Relaxed point defects in Cu2ZnSiSeS3 (P1)

Each is one defect in a periodic cell, named by the atoms that it adds and removes. Nearby atoms may have rearranged, and its site needn't be the most stable one. Unless it was free, the lattice is the bulk crystal's, which may come from another functional.

One interstitial Si atom (Cu12S18Se6Si7Zn6, charge +1, atomic moments summing to 0.6 μB), loosely relaxed in r2SCAN:
49
Lattice="2.6765 8.0067 5.218 -2.7045 -8.0323 5.2738 10.6628 0.033 -0.0297" pbc="T T T"
S 9.301 -1.353 1.192
S 4.035 -1.332 1.31
Se 1.436 1.484 1.293
Se 6.714 1.506 1.307
Cu -0.071 -2.628 2.624
Zn 8.037 -0.044 2.625
Cu 5.301 -2.552 2.741
Zn 2.695 -0.017 2.68
Cu 10.532 2.662 2.698
Cu 5.312 2.958 2.731
S 11.545 4.429 3.751
S -1.197 -4.094 3.938
S 4.14 -4.089 3.945
S 1.241 -1.29 3.948
S 4.458 1.047 3.859
S 6.748 -1.389 4.033
S 9.414 1.223 4.012
S 6.735 4.156 4.006
Si 3.477 3.061 4.348
Cu 1.364 2.552 4.912
Cu 2.686 -2.709 5.036
Si 0.076 -5.287 5.187
Si 5.375 -5.307 5.228
Cu 8.054 -2.849 5.213
Cu 8.008 2.618 5.177
Si 5.54 5.49 5.209
Si 10.556 5.572 5.215
Cu 2.538 -7.933 5.284
Si -0.029 -0.118 5.262
Si 5.579 -0.11 5.279
S 1.375 -4.043 6.314
Se 4.175 4.072 6.439
S 6.626 -4.104 6.481
Se 4.068 -1.299 6.479
S 1.195 1.105 6.536
S 6.74 1.221 6.476
Se 9.359 4.13 6.517
Se 9.409 -1.4 6.591
Zn 5.463 -2.667 7.901
Cu 2.677 0.032 7.892
Cu 8.007 0.021 7.934
Zn 5.471 2.531 7.898
Zn 10.688 2.633 7.898
Zn 0.264 -2.88 8.031
S 3.922 1.402 9.18
S 9.271 1.398 9.241
S 1.507 -1.347 9.284
S 6.624 -1.191 9.282
Cu -0.008 -0.058 10.464

S in place of one Cu atom (Cu11S19Se6Si6Zn6, charge +1), relaxed in r2SCAN:
48
Lattice="2.6765 8.0067 5.218 -2.7045 -8.0323 5.2738 10.6628 0.033 -0.0297" pbc="T T T"
S 4.003 -1.396 1.232
Se 6.703 1.426 1.227
Se 1.447 1.486 1.178
S 9.113 -1.594 1.316
Zn 2.723 0.027 2.579
Cu 10.655 2.758 2.574
Cu -0.016 -2.609 2.743
Cu 5.245 -2.58 2.705
Cu 5.302 2.753 2.67
Zn 7.966 0.107 2.771
S 9.491 1.336 3.942
S 11.934 4.061 3.932
S -1.213 -4.033 4.023
S 4.038 -3.985 4.014
S 1.255 -1.198 3.96
S 6.57 -1.248 3.998
S 4.097 1.302 3.958
S 6.648 4.043 3.964
Cu 7.949 2.548 5.125
Si 10.58 5.22 5.111
S 12.795 7.431 5.12
Si 5.304 -5.217 5.231
Cu 7.959 -2.695 5.168
Cu 2.568 -2.634 5.163
Si 0.052 0.046 5.242
Si 5.342 0.066 5.201
Cu 2.628 2.588 5.172
Si 5.48 5.339 5.218
Si 0.105 -5.258 5.265
S 6.594 1.28 6.441
S 6.613 -4.052 6.458
S 1.356 -4.026 6.493
Se 4.017 -1.237 6.514
Se 9.358 -1.21 6.519
S 1.32 1.256 6.495
Se 9.292 4.001 6.52
Se 4.04 4.099 6.48
Zn 0.035 -2.74 7.908
Zn 5.353 -2.728 7.871
Cu 7.861 0.103 7.89
Zn 10.771 2.633 7.918
Zn 5.388 2.655 7.887
Cu 2.622 0.07 7.953
S 9.091 1.543 9.124
S 1.581 -1.505 9.18
S 6.735 -1.427 9.211
S 3.953 1.432 9.224
Cu 5.264 -0.088 10.384

S in place of one Zn atom (Cu12S19Se6Si6Zn5, charge +2), loosely relaxed in r2SCAN:
48
Lattice="2.6765 8.0067 5.218 -2.7045 -8.0323 5.2738 10.6628 0.033 -0.0297" pbc="T T T"
Cu 10.596 0.012 0.018
S 9.242 -1.393 1.235
S 4.048 -1.398 1.262
Se 6.634 1.445 1.275
Se 1.372 1.477 1.318
Zn 2.771 -0.038 2.628
Zn 8.004 -0.026 2.631
Cu 5.193 2.85 2.637
Cu -0.106 -2.605 2.679
Cu 5.253 -2.579 2.761
Cu 10.586 2.824 2.753
S -1.29 -4.085 3.947
S 1.249 -1.254 3.932
S 4.119 -4.106 3.984
S 6.581 -1.249 4.022
S 4.098 1.305 3.998
S 9.386 1.304 3.974
S 6.548 4.105 3.973
S 11.851 4.042 4.093
Si -0.062 -5.388 5.12
Cu 7.85 -2.794 5.142
Cu 2.703 -2.694 5.065
Si 0.078 0.061 5.147
Si 5.353 0.045 5.238
Cu 2.599 2.589 5.202
Cu 7.897 2.617 5.155
Si 10.659 5.352 5.227
Si 5.337 -5.337 5.26
Si 5.403 5.417 5.26
S 1.348 -4.106 6.229
Se 9.353 -1.318 6.401
S 6.589 -4.111 6.502
Se 3.991 -1.263 6.524
S 1.264 1.216 6.499
S 6.661 1.214 6.484
Se 4.043 4.09 6.525
Se 9.253 4.089 6.515
S 0.319 -2.644 7.389
Zn 5.339 -2.733 7.916
Cu 7.942 -0.022 7.912
Zn 5.398 2.613 7.852
Zn 10.627 2.618 7.852
Cu 2.554 0.02 7.978
S 6.734 -1.422 9.23
S 3.925 1.37 9.203
S 9.213 1.367 9.241
S 1.47 -1.247 9.471
Cu 5.275 -0.079 10.399

S in place of one Zn atom (Cu12S19Se6Si6Zn5, charge +1, atomic moments summing to 0.8 μB), relaxed in r2SCAN:
48
Lattice="2.6765 8.0067 5.218 -2.7045 -8.0323 5.2738 10.6628 0.033 -0.0297" pbc="T T T"
Cu 10.578 0.002 0.042
S 4.028 -1.389 1.285
S 9.228 -1.402 1.255
Se 6.645 1.444 1.276
Se 1.365 1.486 1.329
Zn 2.759 -0.011 2.64
Zn 8.006 -0.025 2.641
Cu 5.198 2.853 2.622
Cu -0.105 -2.613 2.688
Cu 5.261 -2.574 2.754
Cu 10.572 2.836 2.753
S 1.242 -1.247 3.932
S -1.29 -4.105 3.951
S 4.132 -4.113 3.966
S 6.576 -1.247 4.019
S 4.103 1.318 4.007
S 9.385 1.31 3.973
S 6.535 4.116 3.979
S 11.862 4.069 4.078
Cu 2.718 -2.685 5.027
Si -0.056 -5.401 5.132
Cu 7.854 -2.801 5.135
Si 5.341 -5.342 5.246
Si 5.354 0.046 5.236
Si 0.061 0.06 5.154
Cu 2.581 2.599 5.207
Cu 7.892 2.635 5.153
Si 10.667 5.334 5.229
Si 5.385 5.438 5.268
S 1.364 -4.121 6.195
Se 9.349 -1.328 6.397
S 6.581 -4.109 6.492
Se 3.992 -1.268 6.517
S 1.267 1.203 6.499
S 6.663 1.217 6.481
Se 4.042 4.083 6.53
Se 9.265 4.082 6.528
S 0.384 -2.606 7.341
Zn 10.63 2.6 7.847
Zn 5.338 -2.736 7.924
Cu 7.938 -0.024 7.912
Zn 5.396 2.609 7.857
Cu 2.563 0.012 7.985
S 6.73 -1.427 9.243
S 3.927 1.363 9.202
S 9.219 1.353 9.241
S 1.457 -1.249 9.479
Cu 5.272 -0.092 10.414

S in place of one Si atom (Cu12S19Se6Si5Zn6, charge +2), loosely relaxed in r2SCAN:
48
Lattice="2.6765 8.0067 5.218 -2.7045 -8.0323 5.2738 10.6628 0.033 -0.0297" pbc="T T T"
S 3.959 -1.373 1.221
S 9.307 -1.39 1.218
Se 1.259 1.407 1.328
Se 6.683 1.444 1.251
Zn 8.026 -0.037 2.615
Cu -0.125 -2.658 2.71
Cu 5.226 -2.578 2.668
Zn 2.712 -0.055 2.671
Cu 5.244 2.8 2.69
Cu 10.56 2.751 2.674
S 4.077 -4.058 3.976
S -1.303 -4.023 3.985
S 1.233 -1.29 3.987
S 6.571 -1.276 3.954
S 4.103 1.28 3.978
S 9.415 1.278 3.956
S 6.587 4.088 3.992
S 11.908 4.095 3.966
Cu 7.926 -2.729 5.139
Cu 7.966 2.617 5.146
Si 5.333 -5.294 5.22
Cu 2.602 -2.748 5.199
Si 0.025 0.003 5.221
Si 5.386 0.034 5.193
Cu 2.625 2.593 5.154
Si 5.374 5.401 5.216
Si 10.711 5.394 5.197
Cu 13.303 7.987 5.157
S 0.039 -5.296 5.252
S 1.279 1.244 6.443
S 6.655 1.245 6.43
S 6.594 -4.062 6.47
S 1.352 -4.018 6.545
Se 4.025 -1.282 6.498
Se 9.338 -1.261 6.497
Se 4.023 4.079 6.493
Se 9.353 4.104 6.498
Zn 5.408 2.614 7.84
Zn 5.357 -2.725 7.928
Cu 2.592 0.052 7.877
Cu 7.929 0.066 7.918
Zn 10.686 2.603 7.854
Zn 0.007 -2.723 7.953
S 4.005 1.23 9.064
S 1.409 -1.391 9.243
S 6.758 -1.39 9.22
S 9.228 1.408 9.215
Cu 5.275 -0.047 10.36

Se in place of one Cu atom (Cu11S18Se7Si6Zn6, charge +1), loosely relaxed in r2SCAN:
48
Lattice="2.6765 8.0067 5.218 -2.7045 -8.0323 5.2738 10.6628 0.033 -0.0297" pbc="T T T"
S 4.005 -1.395 1.234
Se 6.7 1.431 1.241
Se 1.483 1.518 1.232
S 9.088 -1.61 1.345
Zn 2.732 0.012 2.599
Cu 10.644 2.766 2.6
Cu -0.028 -2.608 2.743
Cu 5.252 -2.58 2.705
Cu 5.29 2.757 2.681
Zn 7.971 0.083 2.759
S 9.486 1.322 3.941
S -1.21 -4.042 4.029
S 4.04 -3.986 4.01
S 1.257 -1.209 3.96
S 6.566 -1.248 4
S 4.099 1.301 3.964
S 6.647 4.049 3.965
S 11.93 4.061 3.951
Se 12.854 7.518 4.964
Cu 7.952 2.547 5.118
Si 10.585 5.241 5.124
Cu 7.957 -2.696 5.162
Cu 2.585 -2.637 5.167
Si 0.053 0.039 5.236
Si 5.34 0.063 5.207
Cu 2.629 2.583 5.179
Si 5.487 5.323 5.241
Si 0.113 -5.253 5.27
Si 5.29 -5.206 5.254
S 6.591 1.287 6.433
S 6.62 -4.053 6.463
S 1.368 -4.02 6.486
Se 4.019 -1.237 6.523
Se 9.354 -1.216 6.51
S 1.314 1.249 6.499
Se 9.286 4.003 6.513
Se 4.038 4.092 6.494
Zn 0.01 -2.779 7.882
Zn 5.355 -2.724 7.875
Cu 7.835 0.085 7.864
Zn 5.388 2.643 7.893
Zn 10.781 2.659 7.895
Cu 2.62 0.073 7.961
S 9.067 1.558 9.101
S 1.581 -1.537 9.164
S 6.731 -1.418 9.214
S 3.948 1.427 9.229
Cu 5.265 -0.084 10.389

Se in place of one Zn atom (Cu12S18Se7Si6Zn5, charge +2), loosely relaxed in r2SCAN:
48
Lattice="2.6765 8.0067 5.218 -2.7045 -8.0323 5.2738 10.6628 0.033 -0.0297" pbc="T T T"
Cu 10.57 0.049 0.031
S 9.256 -1.402 1.221
S 4.033 -1.387 1.258
Se 6.662 1.426 1.265
Se 1.375 1.475 1.312
Zn 2.742 -0.039 2.641
Zn 8.027 -0.032 2.624
Cu -0.113 -2.614 2.69
Cu 5.269 -2.575 2.743
Cu 5.204 2.798 2.67
Cu 10.557 2.811 2.735
S 1.225 -1.26 3.947
S -1.292 -4.088 3.962
S 4.116 -4.092 3.963
S 6.593 -1.247 4.018
S 4.085 1.293 4.001
S 9.381 1.302 3.983
S 6.534 4.111 3.958
S 11.841 4.035 4.06
Si -0.045 -5.404 5.104
Cu 2.656 -2.709 5.066
Cu 7.88 2.634 5.141
Si 5.33 -5.325 5.245
Cu 7.881 -2.753 5.173
Si 5.356 0.044 5.23
Si 0.054 0.051 5.173
Cu 2.575 2.585 5.19
Si 10.657 5.369 5.213
Si 5.412 5.4 5.276
S 1.414 -4.238 6.191
S 6.582 -4.102 6.488
Se 4.001 -1.286 6.499
Se 9.328 -1.278 6.469
S 1.258 1.228 6.494
S 6.645 1.237 6.469
Se 4.029 4.089 6.513
Se 9.27 4.091 6.492
Se 0.471 -2.623 7.628
Zn 5.346 -2.73 7.906
Cu 2.556 0.012 7.922
Cu 7.918 0.024 7.91
Zn 5.385 2.612 7.857
Zn 10.633 2.631 7.853
S 6.731 -1.412 9.219
S 3.912 1.336 9.167
S 9.211 1.385 9.232
S 1.467 -1.204 9.473
Cu 5.272 -0.074 10.387

Cu in place of one S atom (Cu13S17Se6Si6Zn6, charge -1), relaxed in r2SCAN:
48
Lattice="2.6765 8.0067 5.218 -2.7045 -8.0323 5.2738 10.6628 0.033 -0.0297" pbc="T T T"
Cu 10.612 0.068 -0.001
S 9.211 -1.321 1.206
Se 1.455 1.564 1.186
S 3.992 -1.325 1.304
Se 6.527 1.607 1.333
Cu -0.18 -2.609 2.637
Zn 7.927 0.036 2.607
Zn 2.664 0.079 2.605
Cu 10.593 2.74 2.636
Cu 5.222 -2.579 2.743
Cu 5.027 3.068 3
S -1.358 -4.117 3.846
S 4.06 -4.145 3.924
S 1.194 -1.253 3.885
S 9.408 1.258 3.946
S 6.602 -1.284 4.01
S 4.106 1.27 4.027
S 11.852 4.124 3.965
S 6.672 4.143 4.116
Cu 2.813 -2.516 4.798
Si 0.162 -5.199 4.993
Si 5.307 -5.317 5.245
Cu 8.003 -2.742 5.175
Si -0.02 -0.055 5.231
Si 5.369 -0.006 5.224
Cu 2.586 2.642 5.163
Cu 7.975 2.557 5.184
Si 10.672 5.407 5.19
Si 5.418 5.46 5.283
Cu 1.534 -4.086 6.262
S 1.241 1.211 6.427
S 6.584 -4.079 6.455
Se 3.989 -1.327 6.495
S 6.664 1.177 6.462
Se 4.047 4.097 6.523
Se 9.311 4.114 6.497
Se 9.522 -1.442 6.563
Zn 5.332 2.5 7.839
Zn 10.615 2.566 7.818
Zn 5.358 -2.74 7.926
Cu 2.441 -0.072 7.86
Cu 7.998 -0.084 7.854
Zn 0.533 -3.23 8.189
S 3.841 1.239 9.038
S 6.701 -1.366 9.244
S 9.166 1.374 9.228
S 1.388 -1.367 9.386
Cu 5.233 -0.003 10.41

Cu in place of one S atom (Cu13S17Se6Si6Zn6, charge -3), relaxed in r2SCAN:
48
Lattice="2.6765 8.0067 5.218 -2.7045 -8.0323 5.2738 10.6628 0.033 -0.0297" pbc="T T T"
S 9.461 -1.404 1.016
Se 1.355 1.317 1.188
Se 6.689 1.436 1.192
S 4.056 -1.568 1.295
Zn 8.188 -0.063 2.402
Cu 10.681 2.828 2.539
Cu -0.035 -2.647 2.623
Zn 2.808 -0.113 2.594
Cu 5.385 -2.684 2.75
Cu 5.243 2.742 2.695
S 6.818 -1.247 3.741
S 9.5 1.3 3.79
S 12.02 4.228 3.787
S 1.285 -1.323 3.944
S 4.162 1.153 3.928
S -1.196 -4.102 4.001
S 4.009 -3.974 4.044
S 6.757 3.765 4.095
Cu 2.778 2.667 4.936
Cu 7.877 -2.796 5.014
Si 0.051 0.03 5.077
Si 10.768 5.341 5.133
Si 5.295 -5.232 5.203
Cu 8.068 2.334 5.234
Si 5.472 5.18 5.179
Cu 7.928 7.858 5.159
Si 0.068 -5.308 5.311
Si 5.32 -0.38 5.253
Cu 2.544 -2.732 5.381
S 1.256 1.423 6.155
Se 9.312 -1.23 6.288
S 6.548 -4.001 6.455
S 6.602 1.136 6.498
Se 4.08 3.923 6.549
Se 9.455 4.02 6.463
S 1.14 -4.083 6.61
Se 3.436 -1.307 7.129
Zn 5.129 -2.771 7.95
Cu 7.942 -0.017 7.915
Zn 5.429 2.497 7.921
Zn 10.78 2.563 7.906
Cu 1.939 0.609 8.072
Zn -0.229 -1.78 8.366
Cu 1.97 -1.471 9.018
S 6.74 -1.472 9.215
S 9.164 1.482 9.2
S 3.838 1.35 9.262
Cu 0.214 -0.13 10.04

Cu in place of one S atom (Cu13S17Se6Si6Zn6, charge -2, atomic moments summing to 0.6 μB), relaxed in r2SCAN:
48
Lattice="2.6765 8.0067 5.218 -2.7045 -8.0323 5.2738 10.6628 0.033 -0.0297" pbc="T T T"
S 9.409 -1.393 1.055
Se 1.362 1.308 1.186
Se 6.674 1.405 1.203
S 4.069 -1.559 1.297
Zn 8.102 -0.093 2.487
Cu -0.039 -2.647 2.616
Zn 2.78 -0.144 2.59
Cu 10.682 2.784 2.562
Cu 5.253 2.754 2.682
Cu 5.346 -2.692 2.777
S 9.478 1.267 3.804
S 12.002 4.227 3.793
S 6.682 -1.25 3.894
S 4.131 1.18 3.934
S -1.197 -4.1 3.997
S 1.282 -1.338 3.956
S 4.005 -4.021 4.052
S 6.779 3.759 4.069
Cu 7.883 -2.811 5.045
Cu 2.741 2.694 4.953
Si 0.044 0.013 5.088
Si 5.528 5.205 5.135
Si 10.756 5.342 5.143
Si 5.299 -5.284 5.206
Cu 8.09 2.353 5.237
Cu 7.932 7.852 5.154
Si 0.064 -5.303 5.315
Si 5.293 -0.161 5.268
Cu 2.546 -2.747 5.364
S 1.24 1.424 6.159
Se 9.308 -1.241 6.303
S 6.567 -4.062 6.447
S 6.582 1.159 6.497
Se 4.094 3.968 6.501
Se 9.436 4.037 6.489
S 1.147 -4.076 6.619
Se 3.639 -1.278 6.964
Zn 5.214 -2.821 7.946
Cu 7.935 -0.026 7.9
Zn 5.377 2.534 7.926
Zn 10.77 2.571 7.904
Cu 2.009 0.635 8.04
Zn -0.2 -1.818 8.361
Cu 2.029 -1.451 8.947
S 6.735 -1.475 9.208
S 9.165 1.448 9.179
S 3.841 1.35 9.263
Cu 0.237 -0.128 10.003

Cu in place of one S atom (Cu13S17Se6Si6Zn6, charge -4, atomic moments summing to 0.6 μB), loosely relaxed in r2SCAN:
48
Lattice="2.6765 8.0067 5.218 -2.7045 -8.0323 5.2738 10.6628 0.033 -0.0297" pbc="T T T"
S 9.422 -1.452 1.002
Se 1.361 1.308 1.169
S 4.095 -1.571 1.348
Se 6.643 1.462 1.259
Zn 8.182 -0.085 2.371
Cu 10.649 2.792 2.513
Cu -0.055 -2.674 2.601
Zn 2.797 -0.112 2.592
Cu 5.433 -2.738 2.747
Cu 5.207 2.793 2.755
S 6.823 -1.253 3.736
S 9.469 1.276 3.769
S 11.939 4.181 3.789
S 1.26 -1.343 3.911
S 4.176 1.134 3.924
S -1.188 -4.074 4.042
S 3.99 -3.931 4.069
S 6.749 3.796 4.133
Cu 2.818 2.715 4.861
Cu 7.888 -2.763 5.057
Si 0.059 0.035 5.053
Si 5.232 -5.227 5.237
Si 5.331 -0.381 5.246
Si 5.485 5.267 5.18
Si 10.727 5.272 5.187
Cu 7.914 7.883 5.19
Si 0.078 -5.295 5.321
Cu 8.099 2.371 5.255
Cu 2.495 -2.713 5.38
S 1.304 1.42 6.021
Se 9.312 -1.181 6.315
S 6.526 -4.002 6.459
S 6.595 1.144 6.483
Se 4.096 3.947 6.516
Se 9.524 3.9 6.573
S 1.115 -4.057 6.651
Se 3.43 -1.314 7.131
Cu 7.838 -0.054 7.937
Zn 5.46 2.545 7.911
Zn 5.127 -2.773 7.971
Cu 2.074 0.648 7.957
Zn 10.939 2.313 8.087
Zn -0.169 -1.94 8.349
Cu 1.952 -1.415 9.016
S 9.022 1.481 9.212
S 6.699 -1.511 9.272
S 3.919 1.406 9.26
Cu 0.264 0.119 9.699

Cu in place of one Se atom (Cu13S18Se5Si6Zn6, charge -1), loosely relaxed in r2SCAN:
48
Lattice="2.6765 8.0067 5.218 -2.7045 -8.0323 5.2738 10.6628 0.033 -0.0297" pbc="T T T"
S 9.215 -1.446 1.172
Se 6.75 1.43 1.245
S 3.834 -1.28 1.279
Zn 1.335 0.206 2.157
Cu 5.192 -2.486 2.646
Cu 0.123 -2.397 2.576
Zn 8.02 -0.094 2.643
Cu 5.252 2.72 2.695
Cu 10.628 2.542 2.911
S -1.11 -3.85 3.787
S 4.127 1.206 3.945
S 6.646 4.072 3.94
S 4.203 -4.085 4.002
S 6.59 -1.287 4.017
S 11.964 4.027 3.965
S 1.351 -1.201 4.06
S 9.351 1.171 4.102
Cu 8.03 -2.753 5.105
Si 5.447 -5.339 5.243
Si -0.121 -5.246 5.197
Cu 2.692 -2.775 5.211
Si 5.375 0.072 5.206
Cu 2.706 2.512 5.157
Cu 7.889 2.591 5.213
Si 10.682 5.307 5.162
Si 5.494 5.399 5.215
Si 0.057 -0.049 5.315
Cu 2.722 7.718 5.268
Cu -2.038 -6.095 5.978
S 1.318 -4.099 6.448
S 6.822 -4.211 6.484
Se 4.097 -1.302 6.539
S 1.32 1.228 6.507
S 6.657 1.218 6.545
Se 4.103 4.077 6.468
Se 9.303 4.077 6.497
Se 9.369 -1.31 6.585
Zn 10.824 2.749 7.846
Zn 0.125 -2.815 7.921
Zn 5.475 -2.774 7.888
Zn 5.394 2.618 7.924
Cu 2.658 0.053 7.955
Cu 8.036 0.087 8.013
S 1.474 -1.44 9.233
S 6.766 -1.404 9.24
S 3.916 1.453 9.231
S 9.469 1.42 9.3
Cu 5.208 -0.089 10.422

Cu in place of one Se atom (Cu13S18Se5Si6Zn6, charge -3), loosely relaxed in r2SCAN:
48
Lattice="2.6765 8.0067 5.218 -2.7045 -8.0323 5.2738 10.6628 0.033 -0.0297" pbc="T T T"
Cu 10.733 0.289 0.3
S 3.776 -1.355 1.304
S 9.262 -1.244 1.279
Se 6.718 1.457 1.281
Cu 1.467 1.889 1.502
Zn 1.639 -0.335 2.019
Cu 5.259 -2.476 2.636
Cu 0.005 -2.443 2.654
Zn 8.021 -0.048 2.712
Cu 5.263 2.794 2.678
Cu 10.213 2.71 2.825
S 1.669 3.178 3.302
S 4.181 -4.074 3.937
S -1.153 -3.931 3.921
S 4.248 1.178 3.943
S 6.63 4.12 3.974
S 6.625 -1.309 4.075
S 1.293 -1.247 4.142
S 9.329 1.211 4.17
Si 10.943 5.454 4.989
Cu 2.855 -2.646 5.14
Cu 2.698 2.359 5.14
Cu 8.043 -2.746 5.218
Si 5.46 0.098 5.235
Si 5.378 5.376 5.182
Cu 7.795 7.998 5.206
Si 5.377 -5.295 5.252
Si 0.046 -5.244 5.276
Cu 7.985 2.758 5.268
Si 0.033 -0.02 5.36
S 1.52 -3.979 6.338
S 6.601 -4.049 6.52
S 6.729 1.293 6.521
Se 3.989 4.052 6.454
Se 9.419 4.234 6.48
Se 4.083 -1.171 6.56
S 1.283 1.252 6.56
Se 9.381 -1.298 6.677
Zn 0.106 -3.004 7.912
Zn 5.382 2.624 7.857
Zn 10.721 2.8 7.882
Zn 5.42 -2.591 7.981
Cu 2.548 0.04 8.041
Cu 7.972 0.123 8.06
S 3.932 1.457 9.181
S 1.349 -1.478 9.261
S 6.652 -1.226 9.332
S 9.375 1.463 9.315

Cu in place of one Se atom (Cu13S18Se5Si6Zn6, charge -2, atomic moments summing to 0.7 μB), loosely relaxed in r2SCAN:
48
Lattice="2.6765 8.0067 5.218 -2.7045 -8.0323 5.2738 10.6628 0.033 -0.0297" pbc="T T T"
Cu 0.129 0.217 0.319
S 9.288 -1.333 1.223
S 3.798 -1.344 1.289
Se 6.729 1.438 1.281
Cu 1.398 1.952 1.567
Zn 1.717 -0.31 2.008
Cu -0.01 -2.5 2.67
Cu 5.204 -2.457 2.692
Zn 8.037 -0.094 2.652
Cu 5.293 2.774 2.709
Cu 10.185 2.814 2.902
S 1.622 3.398 3.309
S 4.174 -4.096 3.945
S 4.219 1.176 3.925
S -1.145 -3.989 3.977
S 6.635 4.117 3.982
S 1.285 -1.251 4.105
S 6.625 -1.296 4.058
S 9.321 1.209 4.113
Cu 2.853 -2.628 5.122
Cu 2.687 2.434 5.059
Si 10.805 5.336 5.103
Cu 8.044 -2.737 5.196
Si 5.444 0.102 5.223
Si 5.381 5.381 5.182
Cu 7.853 7.986 5.198
Si 0.085 -5.252 5.347
Si 5.381 -5.31 5.253
Si 0.043 0.001 5.319
Cu 7.977 2.708 5.262
S 1.564 -3.986 6.359
Se 3.999 4.049 6.446
S 6.6 -4.037 6.497
S 1.295 1.285 6.503
S 6.706 1.278 6.532
Se 9.389 -1.266 6.634
Se 4.074 -1.165 6.556
Se 9.353 4.181 6.567
Zn 0.182 -2.884 7.836
Zn 5.365 2.619 7.873
Zn 10.743 2.74 7.917
Zn 5.398 -2.611 7.955
Cu 2.54 0.075 8.009
Cu 7.975 0.102 8.058
S 3.918 1.444 9.22
S 1.359 -1.426 9.277
S 6.698 -1.307 9.321
S 9.377 1.426 9.332

Cu in place of one Si atom (Cu13S18Se6Si5Zn6, charge -3), loosely relaxed in r2SCAN:
48
Lattice="2.6765 8.0067 5.218 -2.7045 -8.0323 5.2738 10.6628 0.033 -0.0297" pbc="T T T"
S 9.273 -1.368 1.148
S 3.956 -1.379 1.26
Se 1.33 1.407 1.293
Se 6.697 1.431 1.253
Zn 2.587 -0.002 2.633
Zn 8.059 -0.038 2.606
Cu -0.142 -2.577 2.691
Cu 5.24 -2.604 2.685
Cu 10.615 2.718 2.665
Cu 5.294 2.769 2.731
S -1.323 -3.991 3.944
S 11.925 4.1 3.941
S 4.077 -4.082 3.979
S 1.224 -1.309 4.027
S 6.566 -1.24 3.952
S 4.091 1.284 3.979
S 9.413 1.265 3.981
S 6.617 4.127 4.001
Cu 7.891 -2.743 5.101
Cu 7.945 2.611 5.126
Cu 0.073 -5.271 5.185
Si 5.346 -5.305 5.217
Cu 2.564 -2.803 5.216
Si 0.018 -0.014 5.247
Si 5.358 0.05 5.186
Cu 2.611 2.601 5.187
Si 5.382 5.413 5.223
Si 10.712 5.382 5.158
Cu 13.317 8.023 5.18
Se 4.022 -1.285 6.448
S 6.636 1.263 6.409
Se 9.334 4.093 6.442
S 6.598 -4.088 6.478
Se 9.336 -1.281 6.524
S 1.261 1.234 6.48
Se 4.045 4.095 6.525
S 1.359 -4.07 6.586
Zn 0.143 -2.78 7.899
Zn 5.346 -2.716 7.873
Cu 2.612 0.035 7.908
Cu 7.912 0.084 7.901
Zn 5.336 2.509 7.922
Zn 10.74 2.725 7.904
S 6.749 -1.406 9.2
S 3.963 1.297 9.16
S 9.228 1.422 9.194
S 1.42 -1.377 9.273
Cu 5.25 -0.1 10.356

Cu in place of one Si atom (Cu13S18Se6Si5Zn6, charge -2, atomic moments summing to 0.9 μB), loosely relaxed in r2SCAN:
48
Lattice="2.6765 8.0067 5.218 -2.7045 -8.0323 5.2738 10.6628 0.033 -0.0297" pbc="T T T"
S 3.956 -1.389 1.247
S 9.271 -1.383 1.165
Se 6.693 1.432 1.249
Se 1.31 1.4 1.28
Zn 2.599 -0.007 2.61
Zn 8.051 -0.04 2.613
Cu -0.142 -2.582 2.698
Cu 5.245 -2.598 2.677
Cu 10.61 2.719 2.669
Cu 5.274 2.78 2.695
S 11.935 4.091 3.938
S 4.08 -4.073 3.976
S -1.321 -3.976 3.977
S 1.233 -1.294 4.018
S 6.56 -1.242 3.958
S 4.087 1.283 3.963
S 9.415 1.266 3.979
S 6.601 4.11 3.978
Cu 7.884 -2.73 5.117
Cu 7.947 2.621 5.124
Cu 0.063 -5.303 5.171
Si 5.346 -5.297 5.219
Cu 2.588 -2.77 5.212
Si 0.025 -0.003 5.249
Si 5.359 0.06 5.187
Cu 2.614 2.593 5.185
Si 5.378 5.398 5.22
Si 10.717 5.366 5.161
Cu 13.303 8.005 5.176
S 6.638 1.27 6.413
S 6.594 -4.085 6.486
S 1.348 -4.048 6.537
Se 4.022 -1.265 6.466
Se 9.33 -1.266 6.519
S 1.273 1.238 6.493
Se 4.039 4.088 6.525
Se 9.344 4.082 6.46
Zn 0.114 -2.77 7.882
Zn 5.349 -2.712 7.88
Cu 2.614 0.032 7.935
Cu 7.912 0.088 7.907
Zn 5.346 2.524 7.918
Zn 10.743 2.71 7.922
S 6.76 -1.415 9.206
S 3.989 1.285 9.178
S 9.227 1.421 9.204
S 1.41 -1.392 9.266
Cu 5.272 -0.113 10.37

Zn in place of one S atom (Cu12S17Se6Si6Zn7, charge -2), relaxed in r2SCAN:
48
Lattice="2.6765 8.0067 5.218 -2.7045 -8.0323 5.2738 10.6628 0.033 -0.0297" pbc="T T T"
S 9.39 -1.447 1.07
Se 1.324 1.238 1.115
Se 6.704 1.47 1.243
S 4.112 -1.498 1.355
Zn 8.182 -0.032 2.445
Cu 10.679 2.766 2.506
Cu -0.032 -2.649 2.644
Zn 2.788 -0.066 2.619
Cu 5.209 2.791 2.699
Cu 5.382 -2.67 2.811
S 6.815 -1.232 3.773
S 9.507 1.307 3.827
S 11.959 4.144 3.835
S 4.157 1.191 3.942
S -1.205 -4.128 3.971
S 1.28 -1.309 3.955
S 4.025 -3.987 4.056
S 6.721 3.832 4.09
Cu 7.885 -2.815 5.003
Cu 2.756 2.612 5.048
Si 0.042 0.016 5.107
Si 10.719 5.315 5.148
Si 5.315 -5.246 5.218
Si 5.344 -0.341 5.22
Cu 8.036 2.365 5.21
Si 5.562 5.29 5.238
Cu 8.013 7.874 5.199
Si 0.024 -5.334 5.295
Cu 2.455 -2.82 5.313
Se 9.269 -1.228 6.281
S 1.2 1.414 6.267
S 6.574 -4.011 6.452
S 6.599 1.153 6.478
Se 4.101 4.002 6.519
Se 9.373 4.039 6.464
S 1.058 -4.092 6.621
Se 3.424 -1.454 7.061
Cu 2.679 0.666 7.678
Cu 7.931 0.005 7.903
Zn 5.463 2.557 7.877
Zn 10.699 2.617 7.892
Zn 5.206 -2.78 7.973
Zn -0.34 -1.959 8.325
Zn 1.855 -1.346 8.984
S 6.747 -1.456 9.207
S 9.176 1.456 9.194
S 3.965 1.389 9.307
Cu -0.026 -0.264 10.079
